Relaxed structures: amorphous Al60Mg19Si15Ti6 oxide

A learned potential made each cell by melting and quenching, and set its density. DFT then relaxed only the atoms.

A cell of the glass (Al20Mg6O50Si5Ti2), relaxed in r2SCAN:
83
Lattice="10.0175 0 0 0 10.0175 0 0 0 10.0175" pbc="T T T"
Al 0.999 1.137 0.01
O 0.16 9.626 0.078
Al 6.58 9.968 0.068
O 4.291 6.308 0.28
O 4.947 9.379 0.281
O 0.267 7.095 0.488
Mg 8.745 8.429 0.614
Mg 8.334 2.572 0.81
Ti 0.169 5.391 1.042
O 1.801 4.442 1.063
O 2.707 8.426 1.099
Mg 3.464 0.403 1.224
Al 5.386 3.107 1.478
O 7.638 9.928 1.481
O 1.726 1.45 1.62
O 6.628 6.013 1.607
Si 5.06 5.991 1.665
O 6.991 3.547 2
O 4.809 1.613 2.106
O 4.312 4.575 2.23
O 9.311 5.49 2.639
O 9.236 2.142 2.689
Al 2.483 4.638 2.671
O 4.577 7.12 2.799
Al 2.917 7.973 2.799
O 9.119 8.162 2.784
O 1.982 6.33 2.868
Al 7.505 5.079 2.976
Al 0.949 2.032 3.073
Al 7.928 9.4 3.095
O 3.677 9.581 3.212
Al 5.162 0.7 3.588
O 6.254 9.031 3.6
O 1.529 3.624 3.708
Ti 0.351 7.173 3.659
Si 5.703 7.54 4.032
Al 8.148 2.295 4.131
O 6.757 6.358 4.123
O 1.707 8.4 4.106
O 6.459 1.757 4.376
O 8.483 0.18 4.533
O 1.382 0.967 4.533
O 7.952 4.084 4.459
Al 2.811 9.893 4.774
Mg 9.945 4.335 4.987
O 4.258 0.992 5.108
O 9.771 6.386 5.136
O 4.756 7.764 5.271
O 9.535 2.435 5.397
Si 0.588 1.372 5.959
Al 5.668 1.557 6.121
Si 8.274 9.8 6.125
Mg 7.32 4.438 6.382
O 8.036 8.219 6.454
O 2.862 9.347 6.526
O 2.706 6.424 6.584
O 9.75 0.199 6.699
O 6.946 0.448 6.706
Al 3.776 7.814 6.666
Al 8.954 6.556 6.761
O 1.744 1.873 6.951
O 6.161 3.087 7.027
O 9.347 4.608 6.997
O 7.304 6.141 7.373
Al 2.954 0.768 7.63
O 4.594 1.331 7.712
O 0.25 7.131 7.731
Si 1.688 6.463 7.812
Al 6.763 7.766 7.789
O 4.96 7.848 7.998
Al 0.01 3.971 8.511
O 1.605 4.964 8.515
Al 5.617 2.463 8.599
O 2.466 7.574 8.816
O 7.351 8.6 9.214
O 2.474 0.461 9.287
O 0.03 2.39 9.32
Al 4.102 7.986 9.647
O 6.772 1.688 9.695
Mg 3.204 4.625 9.713
O 4.744 3.417 9.826
O 9.081 4.574 9.939
Al 1.364 8.398 9.979

A cell of the glass (Al18Mg6O47Si5Ti2), relaxed in r2SCAN:
78
Lattice="9.8237 0 0 0 9.8237 0 0 0 9.8237" pbc="T T T"
Mg 4.061 0.799 0.222
Mg 2.832 5.385 0.284
O 6.394 5.65 0.389
Al 7.735 6.743 0.361
O 0.09 1.835 0.53
Si 6.023 4.078 0.525
O 7.314 3.127 0.586
O 9.226 5.526 0.576
Al 9.257 0.2 0.916
O 0.784 8.955 0.96
O 2.884 1.916 1.328
O 1.608 4.269 1.306
O 3.832 6.659 1.36
O 4.886 3.901 1.637
Al 1.276 2.488 1.698
O 8.181 7.665 1.806
O 5.219 1.093 1.95
Al 0.169 4.953 2.131
O 8.256 0.567 2.336
Al 4.179 2.482 2.371
Mg 1.472 8.691 2.77
Al 6.636 1.043 2.914
O 0.032 3.265 2.865
Al 4.069 6.885 3.037
O 1.137 0.936 3.106
O 8.342 5.233 3.149
O 0.73 6.319 3.249
O 5.694 7.445 3.227
Ti 8.612 7.104 3.44
O 6.809 2.697 3.558
Al 9.367 0.494 3.726
O 3.092 8.246 3.657
O 9.647 8.611 3.934
O 3.518 2.717 4.01
Ti 8.366 3.446 3.952
O 3.444 5.606 4.122
O 6.454 9.785 4.351
Si 6.06 8.196 4.589
Mg 2.062 1.6 4.674
Al 1.748 6.054 4.716
O 8.792 1.607 4.888
O 7.472 7.425 5.017
Al 3.385 4.107 5.071
O 1.607 4.395 5.398
Al 3.181 8.371 5.447
O 8.709 4.143 5.684
O 4.917 8.052 5.724
O 2.777 0.216 5.923
Mg 7.306 0.855 5.941
O 1.965 7.248 5.915
O 1.281 2.112 6.55
O 6.365 2.409 6.643
O 4.198 3.927 6.606
Al 0.411 3.691 6.677
Al 7.458 3.772 6.899
Mg 7.489 7.172 6.982
O 6.644 5.332 7.151
O 7.203 9.168 7.231
Si 2.152 0.934 7.291
Al 4.946 2.332 7.71
Al 4.991 5.063 7.697
O 8.704 2.979 7.877
O 0.592 4.895 7.94
O 3.355 1.649 8.111
O 1.347 9.695 8.166
O 4.135 6.207 8.621
O 8.662 6.961 8.581
O 5.618 0.89 8.747
Si 6.749 9.57 8.721
O 5.267 3.692 8.886
Si 0.136 6 8.975
O 1.481 6.817 9.349
O 8.057 0.46 9.448
Al 8.489 2.317 9.449
Al 1.811 8.554 9.4
O 6.325 8.167 9.53
O 3.532 8.798 9.658
Al 4.638 7.415 9.802

A cell of the glass (Al20Mg6O50Si5Ti2), relaxed in r2SCAN:
83
Lattice="10.0175 0 0 0 10.0175 0 0 0 10.0175" pbc="T T T"
O 2.817 2.593 0.145
Al 4.941 7.061 0.098
O 3.973 5.562 0.167
O 0.124 3.106 0.388
Al 1.266 1.764 0.481
O 6.498 7.548 0.626
Si 4.29 2.192 0.701
O 7.348 4.097 0.665
Al 8.11 8.055 0.658
O 7.018 0.999 0.819
Mg 9.221 4.774 0.884
O 3.584 7.982 0.919
Al 2.61 6.385 1.126
O 4.253 0.704 1.308
O 1.134 0.344 1.405
Mg 6.764 2.617 1.938
O 4.768 3.155 1.95
Al 3.811 9.265 2.125
O 1.353 7.367 2.2
O 8.897 8.491 2.155
O 2.321 5.064 2.379
Al 0.828 9.111 2.558
O 4.759 6.092 2.694
Al 4.008 4.528 2.799
O 9.507 5.136 2.921
O 5.289 8.784 3.23
Al 1.048 6.015 3.348
O 2.645 9.385 3.499
O 6.859 1.374 3.565
O 7.425 3.777 3.685
O 7.42 6.616 3.739
Al 5.668 7.026 3.762
Al 8.66 8.248 3.895
Si 8.276 5.205 4.021
O 9.966 9.585 4.085
Ti 5.948 0.008 4.404
O 4.145 4.213 4.543
O 9.849 7.108 4.563
Si 7.503 2.436 4.714
O 1.912 5.91 4.96
O 7.324 9.03 4.978
O 8.983 2.023 5.134
Al 2.741 9.622 5.275
Al 3.572 5.625 5.403
O 5.003 6.777 5.408
Al 9.971 0.634 5.465
O 8.516 4.968 5.58
O 4.528 0.038 5.675
O 1.669 0.938 5.904
O 6.405 2.286 5.866
Al 0.932 7.052 5.92
Mg 5.014 3.611 6.254
O 2.188 8.241 6.275
O 9.341 9.692 6.845
Mg 7.511 8.898 7.048
O 3.907 2.379 7.141
O 3.89 5.265 7.088
Al 8.229 5.57 7.186
Al 5.449 6.396 7.221
O 7.205 7.018 7.201
Al 4.732 0.846 7.391
O 0.009 6.513 7.399
Al 2.251 1.76 7.486
O 6.351 4.74 7.627
O 1.407 3.338 7.798
O 6.294 0.23 8.093
O 3.228 0.267 8.101
Mg 2.969 8.414 8.221
O 8.762 4.392 8.418
O 4.713 7.511 8.386
Al 9.987 9.703 8.467
Al 9.871 2.987 8.632
O 8.112 2.024 8.659
O 0.747 1.209 8.766
Mg 2.905 4.483 8.751
O 1.001 8.352 8.904
Ti 6.937 3.605 9.038
Si 0.396 6.832 8.989
Si 7.324 0.714 9.33
O 8.41 9.397 9.331
O 5.373 2.573 9.494
O 1.546 5.908 9.625
O 9.126 6.729 9.969

A cell of the glass (Al20Mg6O50Si5Ti2), relaxed in r2SCAN:
83
Lattice="10.0175 0 0 0 10.0175 0 0 0 10.0175" pbc="T T T"
O 9.153 8.396 0.142
O 9.35 0.739 0.446
Al 1.815 6.521 0.584
Al 4.082 8.658 0.655
Mg 0.237 2.467 0.937
O 8.082 5.666 0.869
Si 7.857 4.067 0.957
O 6.346 3.577 1.076
O 2.491 8.023 1.105
O 5.311 7.539 1.171
O 3.514 4.586 1.437
O 4.11 0.049 1.755
Al 9.555 9.574 1.888
Al 5.046 3.971 2.091
O 8.622 3.329 2.235
O 1.349 5.81 2.176
O 1.039 0.175 2.516
Al 2.315 4.356 2.701
Si 5.43 7.041 2.683
O 4.14 2.629 2.81
O 9.444 7.942 2.832
O 1.121 3.111 2.856
Mg 2.526 8.967 2.878
Si 4.396 1.042 3.005
O 5.618 5.416 2.958
O 8.293 0.114 3.125
Al 0.393 6.63 3.428
O 6.788 7.528 3.426
O 4.087 7.497 3.501
O 5.915 0.991 3.562
Al 9.622 3.62 3.646
Mg 7.405 5.575 3.95
Al 8.129 8.53 3.9
O 9.41 5.316 4.047
Mg 1.245 1.351 4.074
Ti 7.491 1.656 4.119
O 3.384 0.413 4.151
O 2.805 4.896 4.318
O 1.643 7.539 4.422
O 7 3.493 4.535
O 9.401 2.188 4.653
Al 3.201 6.598 4.719
O 2.355 2.306 5.494
O 8.425 7.893 5.513
O 0.527 9.985 5.545
O 7.616 0.746 5.731
Al 3.436 0.91 5.946
Al 2.931 3.946 5.856
O 6.804 5.888 5.862
Al 6.269 4.213 6.011
Al 1.299 8.487 5.986
Al 9.322 0.96 6.262
O 4.626 3.612 6.294
O 3.726 6.448 6.314
O 5.134 0.809 6.552
O 2.861 9.263 6.563
Si 7.479 7.191 6.656
O 6.309 8.339 7.001
O 1.819 4.407 7.146
O 1.011 7.289 7.129
Al 6.724 0.07 7.175
Mg 4.382 7.932 7.279
O 9.501 2.209 7.476
O 6.821 3.503 7.472
O 3.101 1.522 7.79
Ti 5.123 2.378 7.829
O 8.605 9.806 7.834
Mg 1.36 2.649 7.932
Al 1.547 5.932 7.99
O 8.093 6.702 8.046
Al 8.004 2.562 8.349
Al 2.68 9.904 8.276
O 6.654 1.326 8.489
O 1.039 9.85 8.739
O 3.978 8.966 8.965
O 4.477 3.309 9.156
Si 9.514 9.699 9.198
O 2.846 5.819 9.277
O 0.468 6.149 9.49
Al 8.819 6.689 9.63
O 1.645 3.164 9.817
O 8.637 3.348 9.751
Al 3.091 4.118 9.782

A cell of the glass (Al20Mg7O49Si4Ti2), relaxed in r2SCAN:
82
Lattice="9.9423 0 0 0 9.9423 0 0 0 9.9423" pbc="T T T"
O 0.854 4.458 0.121
O 4.391 0.614 0.179
O 8.114 3.882 0.262
O 4.248 7.631 0.384
Ti 0.069 7.825 0.366
Si 9.633 3.388 0.633
O 6.835 8.877 0.72
O 2.611 2.438 0.797
Al 5.085 9.102 0.838
O 8.517 6.693 0.921
Al 2.47 4.169 0.955
O 1.429 7.199 1.185
O 5.858 5.605 1.279
Al 4.138 6.091 1.439
O 1.842 0.285 1.693
Al 3.479 1.181 1.747
Ti 7.455 5.152 1.691
O 9.31 9.014 1.82
Al 7.842 8.001 2.128
O 9.773 3.489 2.236
Mg 2.524 8.317 2.324
O 3.13 4.87 2.395
O 4.335 9.544 2.37
Al 0.466 0.128 2.905
O 7.112 3.655 2.876
O 4.109 7.163 2.983
O 7.794 6.412 3.196
O 3.823 1.991 3.309
O 6.766 8.92 3.383
O 8.89 1.159 3.544
Al 8.653 2.983 3.465
O 1.045 8.528 3.726
Al 4.945 8.547 3.798
Mg 5.473 3.189 4.109
Mg 3.38 5.648 4.147
O 1.425 1.038 4.241
Al 7.45 0.346 4.292
Si 3.01 1.283 4.554
Al 8.374 5.841 4.752
O 6.378 1.596 4.859
O 8.882 4.083 4.863
O 4.987 4.904 4.933
O 3.75 9.745 4.873
Si 1.068 7.703 5.13
O 2.293 6.727 5.265
O 9.604 6.926 5.379
O 5.222 7.849 5.47
Mg 0.035 0.577 5.82
O 3.135 2.279 5.794
O 8.067 0.057 5.921
Al 5.617 6.135 5.997
O 7.34 6.068 6.13
O 1.032 8.877 6.338
Al 4.417 9.109 6.437
O 0.332 2.309 6.626
Al 8.994 3.53 6.588
Al 6.844 1.18 6.692
O 5.108 0.638 7.107
Al 1.993 2.586 7.062
O 7.53 2.767 7.091
Mg 8.801 6.768 7.328
O 2.273 4.191 7.649
O 9.452 4.868 7.595
O 4.904 5.99 7.596
O 3.379 8.381 7.7
Al 1.631 8.441 7.941
O 2.522 1.423 8.315
Mg 4.125 4.416 8.303
O 5.909 8.377 8.341
Al 1.033 5.156 8.394
O 0.905 6.907 8.435
Al 4.322 1.398 8.533
O 7.238 0.679 8.598
Al 4.532 7.33 8.607
O 5.156 2.886 8.729
O 8.547 8.212 8.659
Mg 7.075 2.682 8.988
Si 7.23 9.051 8.998
O 1.056 9.359 9.304
Al 1.504 1.071 9.871
O 9.924 1.957 9.931
O 3.443 5.255 9.9

A cell of the glass (Al18Mg6O47Si5Ti2), relaxed in r2SCAN:
78
Lattice="9.8237 0 0 0 9.8237 0 0 0 9.8237" pbc="T T T"
O 6.553 8.968 0.049
Al 2.63 8.972 0.254
O 1.243 7.882 0.405
Al 0.599 1.089 0.505
O 6.595 6.07 0.593
Si 0.822 4.131 0.877
Al 5.288 9.817 0.954
O 9.106 4.258 1.332
Ti 7.23 4.574 1.263
Mg 7.925 0.089 1.351
O 3.989 8.758 1.476
O 1.766 0.28 1.714
Al 3.928 4.152 1.67
O 9.28 1.407 1.906
O 6.239 0.905 2.07
O 1.945 4.145 2.109
O 3.99 5.805 2.119
O 5.81 3.765 2.204
O 8.567 8.219 2.269
Mg 0.678 8.365 2.258
O 3.782 2.344 2.386
Al 4.408 7.367 2.654
Al 2.455 1.335 2.986
Al 5.492 2.184 2.997
O 6.063 7.793 2.985
O 7.796 5.746 3.174
Si 7.573 7.372 3.268
Al 9.294 2.004 3.564
O 1.217 2.361 3.796
Al 2.055 3.947 4.022
O 3.436 7.727 4.065
O 0.985 8.716 4.237
O 8.213 3.182 4.312
O 3.109 0.524 4.415
O 8.675 0.711 4.585
O 5.587 1.851 4.696
Al 7.782 4.823 4.725
O 8.082 7.753 4.806
Si 2.555 8.825 4.792
O 3.55 3.559 4.943
O 1.258 5.211 4.874
Al 9.277 9.028 5.112
O 6.227 5.07 5.414
Mg 7.315 1.757 5.592
Al 4.144 1.774 5.793
Al 4.721 4.501 5.993
O 8.851 5.371 6.118
Si 0.655 5.268 6.374
O 2.561 8.645 6.383
O 4.683 0.251 6.791
Mg 7.991 7.123 6.772
O 2.67 1.708 6.929
O 9.186 8.933 6.886
O 5.072 3.033 7.061
O 3.954 5.633 7.063
Mg 4.237 7.507 7.069
O 1.28 4.012 7.24
O 9.616 1.696 7.293
O 1.078 6.486 7.386
O 7.24 0.735 7.472
Al 3.015 0.072 7.601
O 6.231 7.794 7.677
Si 8.816 0.416 7.824
Al 1.295 2.359 7.821
Al 5.825 9.615 8.085
Mg 2.69 5.02 8.361
O 3.748 8.615 8.697
O 8.576 6.978 8.765
Ti 5.27 2.901 8.89
O 1.874 0.481 9.009
Al 0.463 6.813 9.033
O 5.041 1.087 9.345
Al 6.968 7.344 9.298
O 9.062 0.264 9.435
O 6.806 3.516 9.543
O 1.024 2.756 9.746
O 3.92 3.887 9.681
O 1.224 5.333 9.707
